Relaxed structures: F-43m GaAs(110) on F-43m BN(110)

3 cells of GaAs(110) on 8 of BN(110), with [1-1-2] along [001]; the film is strained by +4.4% and +4.4% in the plane and −1.9% along its normal. The learned potential PET-MAD placed the film on the substrate, for up to three pairs of terminations. DFT then relaxed up to 6 Å on each side of the interface, with the rest of the substrate held and the rest of the film rigid, and the same atoms of each slab alone.

The interface (36 As, 88 B, 36 Ga and 88 N atoms), relaxed in r2SCAN+rVV10:
248
Lattice="0 7.2211 0 -10.2122 0 0 0 0 50.4" pbc="T T F"
N -8.936 2.765 6.984
N -6.383 2.765 6.984
N -3.83 2.765 6.984
N -1.277 2.765 6.984
N -8.936 6.375 6.984
N -6.383 6.375 6.984
N -3.83 6.375 6.984
N -1.277 6.375 6.984
B -7.66 3.421 7.203
B -5.107 3.421 7.203
B -2.554 3.421 7.203
B -0.001 3.421 7.203
B -7.66 7.031 7.203
B -5.107 7.031 7.203
B -2.554 7.031 7.203
B -0.001 7.031 7.203
N -7.66 0.923 8.225
N -5.106 0.923 8.225
N -2.553 0.923 8.225
N 0 0.923 8.225
B -8.936 1.801 8.207
B -6.383 1.801 8.207
B -3.83 1.801 8.207
B -1.277 1.801 8.207
N -7.66 4.534 8.225
N -5.106 4.534 8.225
N -2.553 4.534 8.225
N 0 4.534 8.225
B -8.936 5.412 8.207
B -6.383 5.412 8.207
B -3.83 5.412 8.207
B -1.277 5.412 8.207
N -8.936 2.706 9.532
N -6.383 2.706 9.532
N -3.83 2.706 9.532
N -1.277 2.706 9.532
B -7.659 3.607 9.548
B -5.106 3.607 9.548
B -2.553 3.607 9.548
B 0 3.607 9.548
N -8.936 6.317 9.532
N -6.383 6.317 9.532
N -3.83 6.317 9.532
N -1.277 6.317 9.532
B -7.659 7.217 9.548
B -5.106 7.217 9.548
B -2.553 7.217 9.548
B 0 7.217 9.548
N -7.659 0.903 10.8
N -5.106 0.903 10.8
N -2.553 0.903 10.8
N 0 0.903 10.8
B -8.936 1.805 10.8
B -6.383 1.805 10.8
B -3.83 1.805 10.8
B -1.276 1.805 10.8
N -7.659 4.513 10.8
N -5.106 4.513 10.8
N -2.553 4.513 10.8
N 0 4.513 10.8
B -8.936 5.416 10.8
B -6.383 5.416 10.8
B -3.83 5.416 10.8
B -1.276 5.416 10.8
B -7.659 0 12.077
B -5.106 0 12.077
B -2.553 0 12.077
B 0 0 12.077
N -8.936 2.708 12.077
N -6.383 2.708 12.077
N -3.83 2.708 12.077
N -1.276 2.708 12.077
B -7.659 3.611 12.077
B -5.106 3.611 12.077
B -2.553 3.611 12.077
B 0 3.611 12.077
N -8.936 6.319 12.077
N -6.383 6.319 12.077
N -3.83 6.319 12.077
N -1.276 6.319 12.077
N -7.659 0.903 13.353
N -5.106 0.903 13.353
N -2.553 0.903 13.353
N 0 0.903 13.353
B -8.936 1.805 13.353
B -6.383 1.805 13.353
B -3.83 1.805 13.353
B -1.276 1.805 13.353
N -7.659 4.513 13.353
N -5.106 4.513 13.353
N -2.553 4.513 13.353
N 0 4.513 13.353
B -8.936 5.416 13.353
B -6.383 5.416 13.353
B -3.83 5.416 13.353
B -1.276 5.416 13.353
B -7.659 0 14.63
B -5.106 0 14.63
B -2.553 0 14.63
B 0 0 14.63
N -8.936 2.708 14.63
N -6.383 2.708 14.63
N -3.83 2.708 14.63
N -1.276 2.708 14.63
B -7.659 3.611 14.63
B -5.106 3.611 14.63
B -2.553 3.611 14.63
B 0 3.611 14.63
N -8.936 6.319 14.63
N -6.383 6.319 14.63
N -3.83 6.319 14.63
N -1.276 6.319 14.63
N -7.659 0.903 15.906
N -5.106 0.903 15.906
N -2.553 0.903 15.906
N 0 0.903 15.906
B -8.936 1.805 15.906
B -6.383 1.805 15.906
B -3.83 1.805 15.906
B -1.276 1.805 15.906
N -7.659 4.513 15.906
N -5.106 4.513 15.906
N -2.553 4.513 15.906
N 0 4.513 15.906
B -8.936 5.416 15.906
B -6.383 5.416 15.906
B -3.83 5.416 15.906
B -1.276 5.416 15.906
B -7.66 0.001 17.194
N -8.933 2.71 17.171
N -6.381 2.707 17.166
N -3.832 2.705 17.182
N -1.273 2.707 17.174
B -10.207 3.615 17.207
B -7.667 3.61 17.158
B -5.112 3.606 17.157
B -2.542 3.596 17.167
N -8.938 6.319 17.185
N -6.386 6.314 17.173
N -3.828 6.309 17.162
N -1.277 6.315 17.198
B -10.202 7.218 17.169
B -5.114 7.204 17.16
B -2.558 7.206 17.159
N -10.21 0.925 18.472
N -7.645 0.917 18.484
N -5.106 0.909 18.483
N -2.567 0.91 18.467
B -8.919 1.805 18.495
B -6.388 1.789 18.479
B -3.846 1.783 18.482
B -1.284 1.799 18.491
N -5.096 4.534 18.459
N -2.548 4.509 18.503
N -0.009 4.532 18.528
N -7.674 4.554 18.476
B -8.95 5.432 18.538
B -6.389 5.42 18.503
B -3.818 5.398 18.48
B -1.262 5.382 18.51
B -7.679 3.436 19.459
B -2.554 3.38 19.531
B -5.127 3.459 19.477
B -5.103 7.004 19.52
B -10.167 7.087 19.516
B -2.575 7.062 19.508
N -8.91 2.731 19.692
N -1.324 2.685 19.714
N -6.383 2.806 19.668
N -6.357 6.334 19.722
N -3.812 6.343 19.678
B -7.622 7.146 19.716
N -3.873 2.748 19.767
B -0.015 3.462 19.785
N -8.933 6.404 19.77
N -1.265 6.436 19.803
As -7.085 1.17 21.758
Ga -4.57 1.501 21.859
As -0.018 4.005 21.867
Ga -1.151 6.118 21.927
Ga -7.917 3.416 22.388
As -3.303 6.846 22.694
As -0.088 0.278 23.702
Ga -1.035 2.611 23.673
As -3.563 2.729 23.737
Ga -7.81 0.11 23.811
Ga -4.407 5.031 23.831
As -6.884 5.01 23.858
As -6.923 1.381 25.732
Ga -4.386 1.403 25.711
As -0.167 3.822 25.684
Ga -1.003 6.24 25.688
Ga -7.844 3.742 25.776
As -3.532 6.248 25.789
Ga -7.817 0.181 27.693
As -0.137 0.209 27.693
As -3.541 2.616 27.693
Ga -1.009 2.588 27.693
As -6.946 5.023 27.693
Ga -4.413 4.995 27.693
As -6.946 1.413 29.653
Ga -4.413 1.385 29.653
Ga -7.817 3.792 29.653
As -0.137 3.82 29.653
As -3.541 6.227 29.653
Ga -1.009 6.199 29.653
Ga -7.817 0.181 31.613
As -0.137 0.209 31.613
As -3.541 2.616 31.613
Ga -1.009 2.588 31.613
As -6.946 5.023 31.613
Ga -4.413 4.995 31.613
As -6.946 1.413 33.573
Ga -4.413 1.385 33.573
Ga -7.817 3.792 33.573
As -0.137 3.82 33.573
As -3.541 6.227 33.573
Ga -1.009 6.199 33.573
Ga -7.817 0.181 35.533
As -0.137 0.209 35.533
As -3.541 2.616 35.533
Ga -1.009 2.588 35.533
As -6.946 5.023 35.533
Ga -4.413 4.995 35.533
As -6.946 1.413 37.493
Ga -4.413 1.385 37.493
Ga -7.817 3.792 37.493
As -0.137 3.82 37.493
As -3.541 6.227 37.493
Ga -1.009 6.199 37.493
Ga -7.823 0.173 39.445
Ga -1.015 2.58 39.445
Ga -4.419 4.987 39.445
As -0.152 0.19 39.463
As -3.556 2.597 39.463
As -6.96 5.004 39.463
As -6.938 1.427 41.418
As -0.13 3.834 41.418
As -3.534 6.241 41.418
Ga -4.41 1.391 41.483
Ga -7.814 3.798 41.483
Ga -1.005 6.205 41.483
Ga -1.247 2.259 42.912
Ga -4.651 4.666 42.912
Ga -8.055 7.073 42.912
As -0.225 0.094 43.553
As -3.629 2.501 43.553
As -7.033 4.908 43.553

The strained slab of F-43m GaAs(110) alone (36 As and 36 Ga atoms), relaxed in r2SCAN+rVV10:
72
Lattice="0 7.2211 0 -10.2122 0 0 0 0 35.84" pbc="T T F"
As -7.078 1.312 6.982
As -0.269 3.719 6.982
As -3.674 6.126 6.982
Ga -4.705 1.056 7.631
Ga -8.109 3.464 7.631
Ga -1.301 5.871 7.631
Ga -7.866 0.197 9.041
Ga -1.058 2.604 9.041
Ga -4.462 5.011 9.041
As -0.178 0.237 9.101
As -3.582 2.644 9.101
As -6.986 5.051 9.101
As -7.011 1.398 11.05
As -0.203 3.805 11.05
As -3.607 6.212 11.05
Ga -4.472 1.381 11.07
Ga -7.876 3.789 11.07
Ga -1.068 6.195 11.07
Ga -7.873 0.183 13.021
As -0.193 0.211 13.021
As -3.597 2.618 13.021
Ga -1.065 2.59 13.021
As -7.001 5.025 13.021
Ga -4.469 4.997 13.021
As -7.001 1.414 14.981
Ga -4.469 1.386 14.981
Ga -7.873 3.793 14.981
As -0.193 3.822 14.981
As -3.597 6.229 14.981
Ga -1.065 6.2 14.981
Ga -7.873 0.183 16.941
As -0.193 0.211 16.941
As -3.597 2.618 16.941
Ga -1.065 2.59 16.941
As -7.001 5.025 16.941
Ga -4.469 4.997 16.941
As -7.001 1.414 18.901
Ga -4.469 1.386 18.901
Ga -7.873 3.793 18.901
As -0.193 3.822 18.901
As -3.597 6.229 18.901
Ga -1.065 6.2 18.901
Ga -7.873 0.183 20.861
As -0.193 0.211 20.861
As -3.597 2.618 20.861
Ga -1.065 2.59 20.861
As -7.001 5.025 20.861
Ga -4.469 4.997 20.861
As -7.001 1.414 22.821
Ga -4.469 1.386 22.821
Ga -7.873 3.793 22.821
As -0.193 3.822 22.821
As -3.597 6.229 22.821
Ga -1.065 6.2 22.821
Ga -7.879 0.175 24.773
As -0.207 0.192 24.791
As -3.611 2.599 24.791
Ga -1.071 2.582 24.773
As -7.016 5.006 24.791
Ga -4.475 4.989 24.773
As -6.994 1.428 26.746
As -0.186 3.835 26.746
As -3.59 6.242 26.746
Ga -4.465 1.392 26.811
Ga -7.869 3.799 26.811
Ga -1.061 6.206 26.811
Ga -1.303 2.26 28.24
Ga -4.707 4.667 28.24
Ga -8.111 7.074 28.24
As -0.28 0.095 28.881
As -3.685 2.502 28.881
As -7.089 4.909 28.881
